Relaxed crystal structures

RbNaCdO2 (C2/m), relaxed in r2SCAN:
{"group": "C2/m", "cell": {"a": 12.498, "b": 3.774, "c": 9.108, "beta": 124.17}, "sites": [["Rb", "4i", 0.1708, 0, 0.1231], ["Na", "4i", 0.3494, 0, 0.5766], ["Cd", "4i", 0.0549, 0, 0.6916], ["O", "4i", 0.1597, 0, 0.5642], ["O", "4i", 0.4355, 0, 0.1736]]}

CsNaCdS2 (I-4m2), relaxed in r2SCAN:
{"group": "I-4m2", "cell": {"a": 4.428, "c": 14.336}, "sites": [["Cs", "2a", 0, 0, 0], ["Na", "2c", 0, 0.5, 0.25], ["Cd", "2d", 0, 0.5, 0.75], ["S", "4e", 0, 0, 0.3508]]}

NaAgCdSe2 (P3m1), relaxed in r2SCAN:
{"group": "P3m1", "cell": {"a": 4.382, "c": 7.276}, "sites": [["Na", "1a", 0, 0, 0], ["Ag", "1b", "1/3", "2/3", 0.3282], ["Cd", "1c", "2/3", "1/3", 0.5888], ["Se", "1b", "1/3", "2/3", 0.7354], ["Se", "1c", "2/3", "1/3", 0.219]]}

NaAgCdSe2 (P2/m), relaxed in r2SCAN:
{"group": "P2/m", "cell": {"a": 7.612, "b": 4.344, "c": 7.282, "beta": 89.49}, "sites": [["Na", "1a", 0, 0, 0], ["Na", "1e", 0.5, 0.5, 0], ["Ag", "2m", 0.3432, 0, 0.371], ["Cd", "2n", 0.8232, 0.5, 0.3739], ["Se", "2m", 0.669, 0, 0.2308], ["Se", "2n", 0.1593, 0.5, 0.2518]]}

RbLiCdO2 (C2/m), relaxed in r2SCAN:
{"group": "C2/m", "cell": {"a": 11.486, "b": 3.614, "c": 7.964, "beta": 100.87}, "sites": [["Rb", "4i", 0.1662, 0, 0.1496], ["Li", "4i", 0.1886, 0, 0.5481], ["Cd", "4i", 0.4544, 0, 0.3159], ["O", "4i", 0.1352, 0, 0.7894], ["O", "4i", 0.3604, 0, 0.5557]]}

RbLiCdO2 (C2/m), relaxed in r2SCAN:
{"group": "C2/m", "cell": {"a": 11.538, "b": 3.543, "c": 8.807, "beta": 119.33}, "sites": [["Rb", "4i", 0.1583, 0, 0.1368], ["Li", "4i", 0.3351, 0, 0.5494], ["Cd", "4i", 0.0486, 0, 0.6869], ["O", "4i", 0.167, 0, 0.5544], ["O", "4i", 0.4763, 0, 0.1906]]}

KLiCdO2 (C2/m), relaxed in r2SCAN:
{"group": "C2/m", "cell": {"a": 11.488, "b": 3.56, "c": 7.582, "beta": 100.37}, "sites": [["K", "4i", 0.1753, 0, 0.1542], ["Li", "4i", 0.1879, 0, 0.551], ["Cd", "4i", 0.4568, 0, 0.3054], ["O", "4i", 0.1385, 0, 0.8001], ["O", "4i", 0.3601, 0, 0.5615]]}
